Relaxed surfaces of B6LiNa5O12 (P1)

Miller indices refer to the conventional cell with roughly a = 4.5 Å, b = 6.4 Å, c = 7.8 Å, alpha = 65.8°, beta = 73.5°, gamma = 90.0°. A slab's termination, or an adsorbate's site, needn't be the most stable one. Unless it was free, the lattice is the bulk crystal's, which may come from another functional.

A (010) slab (12 B, 2 Li, 10 Na and 24 O atoms), relaxed in r2SCAN with the first 20 atoms held:
48
Lattice="4.5286 0 0 2.326 7.518 0 0 0 26.1892" pbc="T T F"
Na 4.579 2.689 11.032
O 2.084 3.665 11.031
O 1.402 0.435 11.225
O 2.121 6.026 11.28
B 2.355 7.483 11.502
B 2.372 4.731 12.006
Na 2.296 2.037 12.522
O 3.774 4.79 12.482
O 4.34 0.244 12.957
Na 4.619 6.812 12.952
O 1.511 4.427 13.232
O 4.321 2.609 13.257
B 4.602 4.048 13.466
B 4.591 1.34 13.953
Na 2.358 6.089 14.436
O 1.464 1.464 14.501
Li 2.385 3.377 14.905
O 4.242 4.355 14.879
O 3.729 1.049 15.119
O 4.37 6.731 15.176
O 5.943 6.998 7.264
Li 2.37 5.446 7.407
O 4.224 5.33 7.638
B 4.889 6.631 7.939
Na 4.555 1.119 8.425
B 4.637 4.312 8.48
O 1.469 4.228 8.682
O 4.282 7.193 9.032
O 3.759 3.56 9.194
O 1.933 1.99 9.374
B 2.282 3.352 9.605
B 2.27 0.728 10.068
O 3.647 0.734 10.565
Na 4.49 5.658 10.588
B 2.329 0.624 15.373
B 4.599 5.423 15.889
Na 4.804 2.716 16.336
O 6.01 5.387 16.292
O 2.09 0.887 16.856
O 2.351 3.224 16.924
Na 2.459 7.404 16.936
O 3.753 5.269 17.091
B 2.343 4.755 17.343
B 2.733 1.995 17.46
O 3.728 1.779 18.317
Na 4.969 6.692 18.491
O 1.959 4.971 18.664
Na 4.292 3.905 18.998

A (001) slab (24 B, 4 Li, 20 Na and 48 O atoms), relaxed in r2SCAN with the first 36 atoms held:
96
Lattice="6.4443 0 0 -0.0103 9.0573 0 0 0 28.3721" pbc="T T F"
O 6.012 0.327 11.915
O 2.012 2.625 11.895
O 6.007 4.855 11.915
O 2.007 7.154 11.895
O 4.362 3.263 12.485
O 4.356 7.792 12.485
O 3.651 1.005 12.556
O 3.646 5.534 12.556
Na 1.622 0.108 12.793
B 4.818 0.108 12.791
B 3.201 2.404 12.776
Na 6.412 2.374 12.776
Na 1.616 4.636 12.793
B 4.813 4.636 12.791
B 3.196 6.933 12.776
Na 6.407 6.903 12.776
O 5.241 0.342 14.202
O 2.762 2.754 14.17
O 5.236 4.871 14.202
O 2.757 7.283 14.17
O 1.245 0.955 14.81
O 0.409 3.219 14.804
O 1.24 5.483 14.81
O 0.404 7.748 14.804
Li 3.207 0.083 15.042
Li 3.202 4.611 15.042
B 0.007 0.092 15.061
B 1.617 2.393 15.053
Na 4.785 2.355 15.056
B 0.002 4.62 15.061
B 1.612 6.921 15.053
Na 4.78 6.884 15.056
O 6.027 0.38 16.442
O 2.045 2.674 16.442
O 6.022 4.909 16.442
O 2.04 7.202 16.442
Na 1.709 0.248 6.7
Na 1.704 4.776 6.7
O 5.986 0.035 7.428
O 1.971 2.479 7.397
O 5.981 4.563 7.428
O 1.966 7.008 7.397
O 3.888 1.162 7.898
O 3.883 5.691 7.898
Li 0.36 3.041 8.171
Li 0.354 7.569 8.171
B 5.099 0.503 8.276
B 2.874 2.075 8.283
B 5.094 5.032 8.276
B 2.869 6.604 8.283
O 2.823 2.476 9.636
O 2.818 7.004 9.636
O 5.248 0.365 9.676
O 5.243 4.894 9.676
O 0.434 3.208 10.175
O 0.429 7.736 10.175
O 1.169 0.938 10.28
O 1.164 5.467 10.28
Na 3.161 0.043 10.436
Na 3.156 4.572 10.436
B 0.029 0.088 10.508
B 1.573 2.317 10.514
Na 4.858 2.356 10.517
B 0.023 4.616 10.508
B 1.568 6.846 10.514
Na 4.853 6.885 10.517
O 3.679 1.054 16.945
O 3.674 5.582 16.945
O 4.342 3.332 17.031
O 4.336 7.861 17.031
Na 1.647 0.159 17.345
B 4.835 0.172 17.295
B 3.249 2.423 17.271
Na 6.289 2.434 17.285
Na 1.642 4.687 17.345
B 4.83 4.701 17.295
B 3.244 6.952 17.271
Na 6.284 6.963 17.285
O 5.308 0.478 18.64
O 5.303 5.007 18.64
O 2.749 2.651 18.742
O 2.744 7.18 18.742
B 1.472 2.322 19.199
B 1.467 6.851 19.199
O 0.459 3.232 19.312
O 0.454 7.761 19.312
O 1.204 0.997 19.453
O 1.199 5.526 19.453
B 6.301 0.112 19.649
B 6.296 4.64 19.649
Na 3.465 0.213 19.806
Na 3.46 4.741 19.806
O 5.775 0.148 20.927
O 5.77 4.677 20.927
Na 5.862 2.398 21.171
Na 5.857 6.926 21.171

A (112) slab (24 B, 4 Li, 20 Na and 48 O atoms), relaxed in r2SCAN with the first 37 atoms held:
96
Lattice="7.8722 0 0 -1.2974 7.764 0 0 0 27.7991" pbc="T T F"
Na 2.728 5.691 11.585
O 4.141 0.17 11.671
B 2.698 0.408 11.842
O 5.781 2.065 11.792
O 4.87 5.166 11.851
O 2.54 1.888 12.046
B 1.396 2.836 12.156
Na 0.085 5.281 12.428
Na -1.213 7.716 12.699
O 1.907 4.043 12.843
O 0.264 2.158 12.881
B 6.628 2.38 12.997
O 0.964 7.299 12.964
O 6.446 3.821 13.246
B 5.326 4.795 13.224
Na 4.01 7.265 13.48
Na 3.965 1.941 13.779
O 4.171 4.159 13.897
O 5.826 6.024 13.903
B 2.712 4.353 14.037
O 6.154 1.487 14.08
O 2.505 5.812 14.327
B 1.402 6.824 14.307
Li 1.368 1.468 14.605
Na 0.127 3.895 14.828
O 0.243 6.138 14.914
O 3.18 0.27 15.036
O 2.269 3.371 15.095
B 6.672 6.376 15.086
O 7.812 0.092 15.289
B 6.667 1.04 15.4
Na 5.356 3.486 15.671
Na 4.059 5.921 15.942
O 5.536 0.362 16.124
O 7.179 2.248 16.087
B 4.027 0.585 16.24
O 6.235 5.504 16.207
O 2.995 0.076 7.303
Na 1.31 5.61 7.386
Na 3.399 2.707 7.68
O 3.426 5.067 7.654
B 1.854 0.291 7.921
O 1.419 1.655 7.92
Na 3.71 7.373 8.05
B 0.35 2.42 8.262
O 7.023 1.739 8.43
O 0.549 3.747 8.536
O -0.235 7.064 8.545
Li 6.135 5.296 8.64
O 5.449 3.479 8.775
B 5.804 2.228 8.968
B 3.614 4.939 8.963
O 4.477 5.872 9.592
O 5.04 1.303 9.679
O 2.844 4.002 9.727
B 1.356 4.168 9.814
O 1.154 5.591 9.98
B 0.117 6.612 9.972
Na 0.075 1.196 10.434
O 6.73 5.962 10.508
O 1.841 0.022 10.699
Na 6.497 3.841 10.809
B 5.276 6.167 10.822
Li 3.836 2.832 10.93
O 0.829 3.294 10.853
B 5.316 0.791 11.107
O 5.097 7.573 11.191
O 3.84 2.004 16.513
B 2.731 2.986 16.519
Na 1.459 5.418 16.64
Na 1.461 0.187 17.043
O 1.546 2.37 17.17
B 0.089 2.582 17.249
O 3.226 4.209 17.202
O 2.319 7.401 17.315
O -0.097 4.044 17.541
B 6.63 4.991 17.534
Li 5.477 7.396 17.762
O 5.531 4.291 18.15
O 7.504 1.528 18.326
O -0.863 6.279 18.279
Na 5.173 2.099 18.402
B 4.106 4.573 18.432
O 3.994 6.145 18.477
B 3.1 7.219 18.488
Na 1.584 3.961 19.037
B -0.12 6.619 19.426
O 4.349 0.286 19.523
B 0.395 1.42 19.516
O 3.71 3.957 19.63
O 1.086 0.214 19.784
Na 6.867 4.058 20.114
O 0.633 5.758 20.095
Na 2.881 1.791 20.334
O 0.582 2.439 20.335
Na 2.884 5.926 20.642
